Relaxed structures from a DFT study of N at the coincidence interface of Rh(111) with Ta-terminated WC-type TaN(0001)

They can include metastable forms and reference structures, such as a clean host or a free molecule. Learned potentials proposed many of the starting structures, and made any amorphous part.

A periodic cell (N40Rh96Ta52), relaxed in r2SCAN with the first 42 atoms held:
188
Lattice="10.7495 0 0 -5.3747 9.3093 0 -5.3747 3.1031 24.1894" pbc="T T T"
Rh 2.995 0.157 0.047
Rh 0.379 0.377 0.047
Rh -3.879 7.311 0.047
N 0.799 2.875 20.367
N 3.673 3.554 20.371
N -4.192 4.278 20.402
N -1.276 5.026 20.371
N 1.623 5.718 20.35
N -6.252 6.426 20.367
N -3.349 7.147 20.393
N -0.427 7.853 20.367
N 2.473 8.575 20.371
N -5.403 9.31 20.393
N -2.502 10.007 20.393
N 0.404 10.711 20.402
N -7.465 11.475 20.402
Ta 0.372 4.586 21.834
Ta 3.23 5.201 21.834
Ta 1.268 7.368 21.834
Ta -3.751 8.821 21.839
Ta 5.277 3.033 21.867
Ta -2.529 3.896 21.867
Ta -4.65 5.93 21.858
Ta -1.665 6.715 21.858
Ta -6.618 8.068 21.858
Ta -0.798 9.489 21.858
Ta -8.628 10.225 21.867
Ta -5.806 11.045 21.858
Ta -2.97 11.681 21.858
Rh 0.361 3.271 24.041
Rh 3.103 3.512 24.026
Rh -1.027 5.54 24.026
Rh 1.623 5.718 23.971
Rh -6.376 5.848 24.041
Rh 0.135 8.035 24.041
Rh -7.955 8.103 24.026
Rh -5.049 8.054 24.039
Rh -2.438 8.081 24.039
Rh -3.767 10.329 24.039
Rh -3.614 5.725 24.094
Rh -6.501 10.251 24.094
Rh -1.139 10.488 24.094
Rh 5.698 1.847 2.131
Rh 8.364 1.906 2.127
Rh 4.32 4.148 2.126
Rh -1.084 4.222 2.127
Rh 1.651 4.192 2.121
Rh 6.977 4.182 2.132
Rh 0.288 6.515 2.12
Rh 2.977 6.533 2.116
Rh 1.679 8.871 2.126
Rh 3.019 1.823 2.167
Rh 0.305 1.924 2.169
Rh -2.449 6.515 2.17
Rh 5.61 6.498 2.173
Rh -1.004 8.819 2.177
Rh -3.738 8.851 2.241
Rh 4.344 8.901 2.162
Rh -1.036 1.127 4.333
Rh 4.344 1.099 4.346
Rh 7.033 1.106 4.32
Rh 2.984 3.436 4.335
Rh 5.661 3.431 4.323
Rh -2.388 3.454 4.314
Rh 0.31 3.461 4.325
Rh -3.751 5.763 4.342
Rh -1.037 5.774 4.327
Rh 1.649 5.766 4.316
Rh 4.308 5.756 4.323
Rh 0.323 8.081 4.332
Rh 2.993 8.086 4.323
Rh 1.647 1.119 4.368
Rh -5.088 8.087 4.367
Rh -2.378 8.085 4.37
Rh -1.034 2.673 6.489
Rh 1.638 2.691 6.538
Rh 4.321 2.693 6.518
Rh 7.021 2.683 6.48
Rh -2.36 5.014 6.492
Rh 0.334 5.016 6.522
Rh 2.995 5.01 6.543
Rh 5.677 5.004 6.514
Rh -3.72 7.327 6.529
Rh -1.011 7.345 6.527
Rh 1.661 7.332 6.54
Rh 4.333 7.31 6.536
Rh -5.075 9.648 6.523
Rh 2.988 9.64 6.5
Rh -2.382 9.67 6.532
Rh 0.307 9.67 6.513
Rh 8.358 1.882 8.628
Rh -0.986 4.248 8.632
Rh 0.292 1.87 8.709
Rh 2.971 1.922 8.72
Rh 5.652 1.964 8.674
Rh -3.653 4.261 8.658
Rh 4.362 4.272 8.73
Rh -5.019 6.568 8.737
Rh -2.339 6.594 8.688
Rh 0.325 6.587 8.738
Rh -3.719 8.885 8.71
Rh -1.052 8.942 8.716
Rh 1.619 8.91 8.716
Rh 4.34 8.855 8.697
Rh 1.67 4.233 8.768
Rh 3.001 6.574 8.757
Rh -2.292 3.436 10.742
Rh 1.58 10.525 10.846
Rh 0.424 3.425 10.943
Rh 5.801 3.607 10.888
Rh -0.95 5.769 10.919
Rh -6.51 10.34 10.879
Rh -3.57 5.808 10.953
Rh -5.036 8.111 11.031
Rh -2.35 8.18 11.012
Rh 0.244 8.161 10.998
Rh 2.842 8.155 11.042
Rh -3.745 10.418 10.996
Rh -1.054 10.594 10.98
Rh 3.116 3.59 11.062
Rh 1.675 5.802 11.122
Rh 4.356 5.924 11.051
N -0.956 3.272 12.469
Ta 2.405 2.346 13.211
Ta 5.237 3 13.211
Ta -2.705 3.938 13.181
Ta 0.365 4.667 13.216
Ta -4.671 5.935 13.215
Ta -1.697 6.697 13.202
Ta 1.26 7.38 13.243
Ta 4.127 8.02 13.231
Ta -3.714 8.773 13.221
Ta -0.818 9.477 13.209
Ta 2.113 10.169 13.209
Ta -5.74 10.829 13.193
Ta 3.236 5.189 13.255
N -2.12 2.098 14.682
N 0.801 2.834 14.695
N 3.663 3.536 14.708
N -4.233 4.259 14.697
N -1.309 5.014 14.687
N 1.617 5.706 14.722
N 4.488 6.401 14.726
N -3.365 7.129 14.685
N -0.441 7.84 14.7
N 2.465 8.544 14.713
N -5.404 9.247 14.711
N -2.505 9.983 14.673
N 0.383 10.687 14.673
Ta 2.439 2.353 16.096
Ta 5.328 3.064 16.101
Ta -2.53 3.784 16.08
Ta 0.364 4.503 16.091
Ta 3.262 5.217 16.116
Ta -4.599 5.933 16.106
Ta -1.7 6.652 16.094
Ta 1.204 7.37 16.111
Ta -6.649 8.085 16.114
Ta -3.758 8.799 16.102
Ta -0.858 9.512 16.097
Ta 2.036 10.235 16.095
Ta -5.828 10.955 16.087
N 0.786 2.84 17.527
N 3.684 3.545 17.539
N -4.176 4.266 17.538
N -1.289 4.986 17.526
N 1.612 5.702 17.535
N -6.238 6.419 17.544
N -3.349 7.134 17.538
N -0.453 7.851 17.535
N 2.45 8.576 17.541
N -5.407 9.29 17.541
N -2.513 9.997 17.536
N 0.383 10.713 17.539
N -7.477 11.44 17.53
Ta 5.34 3.075 18.981
Ta -2.522 3.806 18.975
Ta 0.374 4.521 18.959
Ta 3.27 5.227 18.967
Ta -4.59 5.945 18.977
Ta -1.694 6.666 18.97
Ta 1.211 7.382 18.965
Ta -6.645 8.103 18.976
Ta -3.754 8.815 18.976
Ta -0.854 9.524 18.974
Ta -8.708 10.25 18.979
Ta -5.821 10.972 18.971
Ta -2.927 11.673 18.971

A periodic cell (N40Rh96Ta52), relaxed in r2SCAN with the first 42 atoms held:
188
Lattice="10.7495 0 0 -5.3747 9.3093 0 -5.3747 3.1031 24.1894" pbc="T T T"
Rh 2.995 0.157 0.047
Rh 0.379 0.377 0.047
Rh -3.879 7.311 0.047
N 0.799 2.875 20.367
N 3.673 3.554 20.371
N -4.192 4.278 20.402
N -1.276 5.026 20.371
N 1.623 5.718 20.35
N -6.252 6.426 20.367
N -3.349 7.147 20.393
N -0.427 7.853 20.367
N 2.473 8.575 20.371
N -5.403 9.31 20.393
N -2.502 10.007 20.393
N 0.404 10.711 20.402
N -7.465 11.475 20.402
Ta 0.372 4.586 21.834
Ta 3.23 5.201 21.834
Ta 1.268 7.368 21.834
Ta -3.751 8.821 21.839
Ta 5.277 3.033 21.867
Ta -2.529 3.896 21.867
Ta -4.65 5.93 21.858
Ta -1.665 6.715 21.858
Ta -6.618 8.068 21.858
Ta -0.798 9.489 21.858
Ta -8.628 10.225 21.867
Ta -5.806 11.045 21.858
Ta -2.97 11.681 21.858
Rh 0.361 3.271 24.041
Rh 3.103 3.512 24.026
Rh -1.027 5.54 24.026
Rh 1.623 5.718 23.971
Rh -6.376 5.848 24.041
Rh 0.135 8.035 24.041
Rh -7.955 8.103 24.026
Rh -5.049 8.054 24.039
Rh -2.438 8.081 24.039
Rh -3.767 10.329 24.039
Rh -3.614 5.725 24.094
Rh -6.501 10.251 24.094
Rh -1.139 10.488 24.094
Rh 5.686 1.814 2.12
Rh 8.35 1.877 2.123
Rh 4.308 4.122 2.125
Rh -1.099 4.193 2.128
Rh 1.636 4.164 2.117
Rh 6.966 4.153 2.125
Rh 0.275 6.483 2.117
Rh 2.964 6.503 2.118
Rh 1.667 8.838 2.121
Rh 3.005 1.796 2.161
Rh 0.289 1.897 2.172
Rh -2.462 6.485 2.164
Rh 5.601 6.471 2.172
Rh -3.749 8.822 2.239
Rh -1.016 8.783 2.167
Rh 4.332 8.875 2.164
Rh -1.058 1.084 4.336
Rh 4.326 1.051 4.326
Rh 7.011 1.059 4.305
Rh -2.407 3.405 4.314
Rh 0.285 3.415 4.33
Rh 2.96 3.389 4.326
Rh 5.644 3.378 4.309
Rh -3.767 5.712 4.335
Rh -1.058 5.724 4.329
Rh 1.624 5.717 4.315
Rh 4.288 5.706 4.328
Rh 0.3 8.03 4.323
Rh 2.97 8.038 4.325
Rh 1.625 1.076 4.365
Rh -5.105 8.042 4.363
Rh -2.395 8.039 4.361
Rh -1.067 2.613 6.504
Rh 1.604 2.63 6.533
Rh 4.296 2.629 6.498
Rh 6.998 2.615 6.476
Rh -2.383 4.947 6.501
Rh 0.287 4.946 6.542
Rh 2.954 4.942 6.536
Rh 5.659 4.937 6.496
Rh 4.301 7.245 6.517
Rh -3.737 7.267 6.513
Rh -1.04 7.278 6.527
Rh 1.619 7.259 6.533
Rh -5.106 9.592 6.521
Rh -2.403 9.612 6.511
Rh 0.279 9.603 6.496
Rh 2.954 9.578 6.484
Rh 8.326 1.782 8.644
Rh 7.052 4.167 8.646
Rh 0.253 1.796 8.726
Rh 2.939 1.857 8.693
Rh 5.618 1.877 8.659
Rh -1.04 4.136 8.705
Rh 4.326 4.195 8.693
Rh -2.372 6.514 8.69
Rh 2.955 6.5 8.742
Rh 5.698 6.476 8.668
Rh -3.74 8.825 8.682
Rh 1.584 8.81 8.694
Rh 4.293 8.785 8.673
Rh -1.085 8.866 8.711
Rh 1.622 4.16 8.757
Rh 0.268 6.489 8.756
Rh -2.353 3.264 10.818
Rh 5.733 3.49 10.849
Rh -5.069 8.009 10.779
Rh 1.521 10.384 10.807
Rh -3.591 5.665 10.934
Rh 4.322 5.771 10.94
Rh 0.358 3.3 11.045
Rh 3.056 3.497 11.008
Rh -1 5.564 11.049
Rh 0.177 8.023 11.005
Rh 2.79 8.045 11.02
Rh -2.386 8.065 10.991
Rh -6.521 10.257 10.966
Rh -3.765 10.369 10.978
Rh -1.099 10.502 10.962
Rh 1.619 5.706 11.117
N -4.933 7.621 12.713
Ta -0.438 1.73 13.222
Ta 2.384 2.423 13.215
Ta 5.248 2.981 13.209
Ta -2.503 3.873 13.197
Ta 3.22 5.197 13.235
Ta -4.698 5.726 13.172
Ta -1.687 6.726 13.22
Ta 1.239 7.361 13.244
Ta 4.002 8.114 13.218
Ta -3.629 8.967 13.19
Ta -0.77 9.49 13.211
Ta 2.091 10.268 13.202
Ta 0.357 4.595 13.255
N -2.092 2.166 14.678
N 0.795 2.891 14.712
N 3.666 3.548 14.705
N -4.181 4.259 14.687
N -1.277 5.023 14.705
N 1.612 5.722 14.726
N 4.478 6.399 14.716
N -3.291 7.145 14.719
N -0.426 7.857 14.71
N 2.454 8.583 14.711
N -5.407 9.369 14.708
N -2.487 10.025 14.694
N 0.399 10.711 14.695
Ta 2.452 2.376 16.107
Ta 5.343 3.082 16.101
Ta -2.52 3.813 16.098
Ta 0.378 4.533 16.116
Ta 3.273 5.238 16.108
Ta -4.582 5.959 16.082
Ta -1.689 6.676 16.105
Ta 1.214 7.394 16.115
Ta -6.636 8.113 16.094
Ta -3.75 8.82 16.085
Ta -0.848 9.535 16.106
Ta 2.043 10.259 16.102
Ta -5.817 10.985 16.104
N 0.798 2.856 17.543
N 3.694 3.562 17.54
N -4.171 4.284 17.537
N -1.284 5.005 17.543
N 1.624 5.721 17.541
N -6.23 6.438 17.532
N -3.346 7.152 17.533
N -0.444 7.869 17.542
N 2.46 8.593 17.539
N -5.402 9.304 17.535
N -2.507 10.012 17.539
N 0.39 10.729 17.542
N -7.474 11.455 17.542
Ta 5.343 3.085 18.981
Ta -2.519 3.815 18.98
Ta 0.379 4.53 18.968
Ta 3.276 5.236 18.965
Ta -4.587 5.954 18.97
Ta -1.691 6.675 18.974
Ta 1.216 7.391 18.967
Ta -6.641 8.11 18.97
Ta -3.751 8.822 18.971
Ta -0.85 9.532 18.977
Ta -8.704 10.258 18.982
Ta -5.817 10.979 18.976
Ta -2.923 11.68 18.974

A periodic cell (N40Rh95Ta52), relaxed in r2SCAN with the first 42 atoms held:
187
Lattice="10.7495 0 0 -5.3747 9.3093 0 -5.3747 3.1031 24.1894" pbc="T T T"
Rh 2.995 0.157 0.047
Rh 0.379 0.377 0.047
Rh -3.879 7.311 0.047
N 0.799 2.875 20.367
N 3.673 3.554 20.371
N -4.192 4.278 20.402
N -1.276 5.026 20.371
N 1.623 5.718 20.35
N -6.252 6.426 20.367
N -3.349 7.147 20.393
N -0.427 7.853 20.367
N 2.473 8.575 20.371
N -5.403 9.31 20.393
N -2.502 10.007 20.393
N 0.404 10.711 20.402
N -7.465 11.475 20.402
Ta 0.372 4.586 21.834
Ta 3.23 5.201 21.834
Ta 1.268 7.368 21.834
Ta -3.751 8.821 21.839
Ta 5.277 3.033 21.867
Ta -2.529 3.896 21.867
Ta -4.65 5.93 21.858
Ta -1.665 6.715 21.858
Ta -6.618 8.068 21.858
Ta -0.798 9.489 21.858
Ta -8.628 10.225 21.867
Ta -5.806 11.045 21.858
Ta -2.97 11.681 21.858
Rh 0.361 3.271 24.041
Rh 3.103 3.512 24.026
Rh -1.027 5.54 24.026
Rh 1.623 5.718 23.971
Rh -6.376 5.848 24.041
Rh 0.135 8.035 24.041
Rh -7.955 8.103 24.026
Rh -5.049 8.054 24.039
Rh -2.438 8.081 24.039
Rh -3.767 10.329 24.039
Rh -3.614 5.725 24.094
Rh -6.501 10.251 24.094
Rh -1.139 10.488 24.094
Rh 5.706 1.763 2.128
Rh 8.373 1.827 2.139
Rh -1.076 4.142 2.141
Rh 1.656 4.119 2.117
Rh 4.333 4.071 2.129
Rh 6.993 4.101 2.139
Rh 0.289 6.43 2.119
Rh 2.989 6.453 2.122
Rh 1.687 8.786 2.128
Rh 3.022 1.749 2.168
Rh 0.311 1.851 2.184
Rh -2.442 6.433 2.171
Rh 5.629 6.42 2.181
Rh -1.001 8.732 2.169
Rh -3.729 8.774 2.244
Rh 4.358 8.824 2.173
Rh 4.355 0.964 4.338
Rh 7.047 0.972 4.314
Rh -2.37 3.323 4.337
Rh 0.325 3.332 4.348
Rh 2.996 3.307 4.329
Rh 5.679 3.299 4.321
Rh -1.025 5.647 4.348
Rh 1.657 5.629 4.311
Rh 4.324 5.625 4.34
Rh 0.329 7.943 4.321
Rh 3.005 7.954 4.333
Rh -1.018 1.001 4.35
Rh 1.663 0.996 4.378
Rh -3.734 5.634 4.355
Rh -5.071 7.963 4.378
Rh -2.369 7.957 4.371
Rh -1.017 2.504 6.527
Rh 4.341 2.51 6.499
Rh 7.049 2.503 6.48
Rh -2.345 4.838 6.529
Rh 3.003 4.823 6.543
Rh 5.706 4.828 6.517
Rh 1.666 7.124 6.52
Rh 4.352 7.136 6.538
Rh -3.699 7.162 6.545
Rh -1.009 7.164 6.543
Rh -2.364 9.5 6.541
Rh 0.324 9.473 6.485
Rh 3.013 9.463 6.499
Rh 1.659 2.513 6.566
Rh 0.325 4.826 6.552
Rh -5.056 9.488 6.55
Rh 5.672 1.695 8.607
Rh 1.637 8.629 8.646
Rh 8.396 1.648 8.659
Rh -0.999 3.998 8.737
Rh 4.39 4.041 8.7
Rh 7.086 4.029 8.686
Rh 0.317 6.336 8.748
Rh -2.347 6.376 8.742
Rh 5.746 6.36 8.725
Rh 4.362 8.64 8.71
Rh -3.696 8.699 8.734
Rh -1.042 8.72 8.747
Rh 0.325 1.666 8.768
Rh 3.032 1.714 8.757
Rh 1.683 4.025 8.769
Rh 3.036 6.34 8.756
Rh 5.774 3.189 10.75
Rh 1.621 10.118 10.684
Rh -2.281 3.074 10.923
Rh 3.122 3.325 11.021
Rh -3.579 5.493 11.002
Rh 4.471 5.541 10.991
Rh 0.232 7.841 10.957
Rh 2.922 7.842 10.988
Rh -5.009 7.856 11.037
Rh -2.346 7.938 10.986
Rh -6.44 10.087 10.987
Rh -3.629 10.24 11.025
Rh 0.449 3.178 11.075
Rh -0.984 5.418 11.061
Rh 1.655 5.562 11.104
N 0.323 10.821 12.048
Ta -0.874 9.599 13.124
Ta -0.486 1.787 13.21
Ta 2.348 2.431 13.23
Ta -2.536 3.955 13.222
Ta 3.219 5.262 13.226
Ta -4.641 6.027 13.213
Ta -1.669 6.757 13.195
Ta 1.237 7.424 13.22
Ta -6.645 8.16 13.203
Ta -3.771 8.868 13.203
Ta 2.001 10.383 13.219
Ta 5.266 3.145 13.255
Ta 0.352 4.617 13.254
N -2.116 2.215 14.685
N 0.766 2.917 14.715
N 3.643 3.622 14.707
N -4.212 4.348 14.691
N -1.294 5.069 14.709
N 1.6 5.774 14.71
N 4.48 6.486 14.687
N -3.356 7.2 14.667
N -0.453 7.932 14.657
N 2.443 8.655 14.675
N -5.425 9.366 14.666
N -2.534 10.059 14.67
N 0.361 10.793 14.696
Ta 2.433 2.413 16.101
Ta 5.321 3.136 16.113
Ta -2.537 3.858 16.102
Ta 0.361 4.573 16.111
Ta 3.254 5.286 16.102
Ta -4.603 6.001 16.096
Ta -1.703 6.722 16.09
Ta 1.195 7.445 16.09
Ta -6.663 8.157 16.088
Ta -3.766 8.863 16.086
Ta -0.874 9.579 16.077
Ta 2.023 10.304 16.1
Ta -5.837 11.017 16.099
N 0.783 2.882 17.538
N 3.677 3.593 17.54
N -4.183 4.316 17.542
N -1.293 5.037 17.536
N 1.61 5.754 17.531
N -6.245 6.468 17.531
N -3.353 7.181 17.531
N -0.457 7.901 17.525
N 2.443 8.621 17.53
N -5.415 9.333 17.531
N -2.518 10.038 17.531
N 0.372 10.757 17.537
N -7.486 11.482 17.541
Ta 5.335 3.099 18.982
Ta -2.525 3.83 18.982
Ta 0.373 4.545 18.965
Ta 3.268 5.253 18.963
Ta -4.593 5.971 18.973
Ta -1.696 6.691 18.969
Ta 1.209 7.407 18.959
Ta -6.648 8.126 18.968
Ta -3.757 8.836 18.97
Ta -0.857 9.547 18.97
Ta -8.712 10.273 18.979
Ta -5.824 10.993 18.975
Ta -2.93 11.695 18.972

A slab (N40Rh96Ta52, net moment 2.5 μB), relaxed in r2SCAN with the first 42 atoms held:
188
Lattice="10.7495 0 0 -5.3747 9.3093 0 0 0 34.85" pbc="T T F"
N 0.803 2.876 13.643
N 3.677 3.555 13.647
N -1.272 5.027 13.647
N 1.627 5.719 13.626
N 4.501 6.427 13.643
N -0.423 7.855 13.643
N 2.477 8.576 13.647
N 10.725 0.002 13.669
N 2.876 0.699 13.669
N 5.783 1.403 13.678
N 8.663 2.167 13.678
N 6.561 4.279 13.678
N -3.345 7.148 13.669
Ta 4.581 0.181 15.133
Ta 7.5 0.917 15.143
Ta -0.427 1.738 15.133
Ta 2.408 2.373 15.134
Ta 5.281 3.034 15.143
Ta 8.224 3.897 15.143
Ta 0.376 4.587 15.11
Ta 3.234 5.202 15.11
Ta 6.103 5.931 15.133
Ta -1.661 6.716 15.134
Ta 1.272 7.369 15.11
Ta 4.135 8.069 15.134
Ta -3.747 8.822 15.115
Rh 1.627 5.719 17.247
Rh 1.612 1.021 17.314
Rh 0.365 3.272 17.317
Rh 3.107 3.513 17.302
Rh -1.023 5.542 17.302
Rh 4.377 5.85 17.317
Rh 0.139 8.036 17.317
Rh -2.434 8.082 17.314
Rh 2.798 8.104 17.302
Rh 5.704 8.055 17.314
Rh 9.627 0.943 17.37
Rh 4.24 1.18 17.37
Rh 7.139 5.726 17.37
Rh 6.875 1.106 17.512
Rh 8.373 3.261 17.512
Rh 5.757 3.482 17.512
N 5.762 1.422 5.359
Ta 4.539 0.246 6.452
Ta 7.392 0.953 6.452
Ta -0.421 1.667 6.506
Ta 2.436 2.38 6.519
Ta 5.354 3.07 6.452
Ta 8.255 3.823 6.521
Ta 0.386 4.525 6.505
Ta 3.267 5.255 6.502
Ta 6.183 5.971 6.505
Ta -1.685 6.654 6.504
Ta 1.219 7.372 6.517
Ta 4.116 8.092 6.504
Ta -3.764 8.823 6.506
N 2.861 0.703 7.971
N 5.763 1.422 7.988
N 8.664 2.14 7.972
N 0.806 2.852 7.968
N 3.691 3.576 7.968
N 6.589 4.293 7.971
N -1.274 4.999 7.969
N 1.626 5.726 7.965
N 4.52 6.442 7.968
N -3.341 7.146 7.97
N -0.445 7.86 7.968
N 2.46 8.581 7.968
N 5.356 9.299 7.971
Ta 4.52 0.225 9.366
Ta 7.42 0.945 9.367
Ta -0.438 1.661 9.37
Ta 2.459 2.376 9.369
Ta 5.347 3.095 9.367
Ta 8.239 3.807 9.373
Ta 0.386 4.526 9.366
Ta 3.281 5.243 9.364
Ta 6.171 5.956 9.371
Ta -1.684 6.674 9.368
Ta 1.212 7.394 9.365
Ta 4.108 8.11 9.368
Ta -3.745 8.821 9.371
N 2.871 0.703 10.811
N 5.765 1.421 10.809
N 8.655 2.14 10.813
N 0.801 2.856 10.805
N 3.698 3.566 10.805
N 6.584 4.284 10.813
N -1.272 5.004 10.805
N 1.626 5.72 10.796
N 4.52 6.436 10.806
N -3.337 7.15 10.812
N -0.442 7.869 10.804
N 2.458 8.589 10.806
N 5.35 9.303 10.812
Ta 4.528 0.224 12.248
Ta -0.439 1.67 12.25
Ta 2.456 2.373 12.246
Ta 0.384 4.53 12.236
Ta 3.279 5.237 12.235
Ta -1.685 6.675 12.246
Ta 1.219 7.391 12.235
Ta 4.111 8.11 12.246
Ta 7.422 0.948 12.254
Ta 5.347 3.085 12.254
Ta 8.236 3.814 12.256
Ta 6.167 5.955 12.25
Ta -3.747 8.822 12.251
Rh 0.277 0.277 19.592
Rh 2.966 0.302 19.591
Rh 5.604 0.266 19.64
Rh 8.291 0.278 19.634
Rh -1.01 2.581 19.64
Rh 1.67 2.636 19.6
Rh 4.335 2.672 19.633
Rh -2.363 4.901 19.634
Rh 0.316 4.92 19.601
Rh 2.978 4.982 19.601
Rh 5.668 5.005 19.64
Rh -1.061 7.226 19.6
Rh -3.731 7.271 19.592
Rh 1.593 7.257 19.601
Rh 4.279 7.297 19.6
Rh 7.004 2.617 19.703
Rh 0.305 1.827 21.802
Rh 2.98 1.844 21.803
Rh 5.649 1.843 21.83
Rh 8.352 1.83 21.83
Rh -1.04 4.148 21.812
Rh 1.645 4.165 21.799
Rh 4.326 4.193 21.812
Rh 7.012 4.177 21.83
Rh -2.402 6.488 21.803
Rh 0.276 6.484 21.799
Rh 2.968 6.51 21.799
Rh 5.663 6.519 21.802
Rh -3.745 8.823 21.792
Rh -1.079 8.814 21.802
Rh 1.603 8.818 21.812
Rh 4.31 8.826 21.802
Rh 1.636 1.064 24.012
Rh 4.314 1.058 24.011
Rh 7.004 1.061 24.013
Rh 9.703 1.064 24.01
Rh 0.297 3.392 24.007
Rh 2.978 3.394 24.005
Rh 5.661 3.397 24.013
Rh 8.355 3.393 24.013
Rh -1.055 5.718 24.005
Rh 1.631 5.72 23.997
Rh 4.315 5.727 24.007
Rh 7.003 5.728 24.011
Rh -2.402 8.045 24.012
Rh 0.284 8.041 24.007
Rh 2.973 8.048 24.005
Rh 5.662 8.051 24.012
Rh 0.288 0.29 26.194
Rh 2.973 0.288 26.194
Rh 5.66 0.288 26.188
Rh 8.35 0.29 26.187
Rh -1.055 2.617 26.187
Rh 1.633 2.616 26.19
Rh 4.317 2.616 26.187
Rh 7.005 2.617 26.187
Rh -2.402 4.946 26.187
Rh 0.287 4.944 26.187
Rh 2.973 4.945 26.186
Rh 5.66 4.946 26.188
Rh -3.747 7.273 26.194
Rh -1.06 7.27 26.19
Rh 1.628 7.271 26.187
Rh 4.317 7.275 26.189
Rh 0.292 1.844 28.345
Rh 2.981 1.841 28.346
Rh 5.666 1.84 28.342
Rh 8.354 1.843 28.342
Rh -1.053 4.169 28.341
Rh 1.637 4.169 28.34
Rh 4.323 4.17 28.341
Rh 7.008 4.169 28.342
Rh -2.398 6.495 28.345
Rh 0.29 6.495 28.34
Rh 2.977 6.497 28.341
Rh 5.663 6.497 28.345
Rh -3.74 8.824 28.349
Rh -1.052 8.821 28.345
Rh 1.634 8.823 28.341
Rh 4.321 8.826 28.346
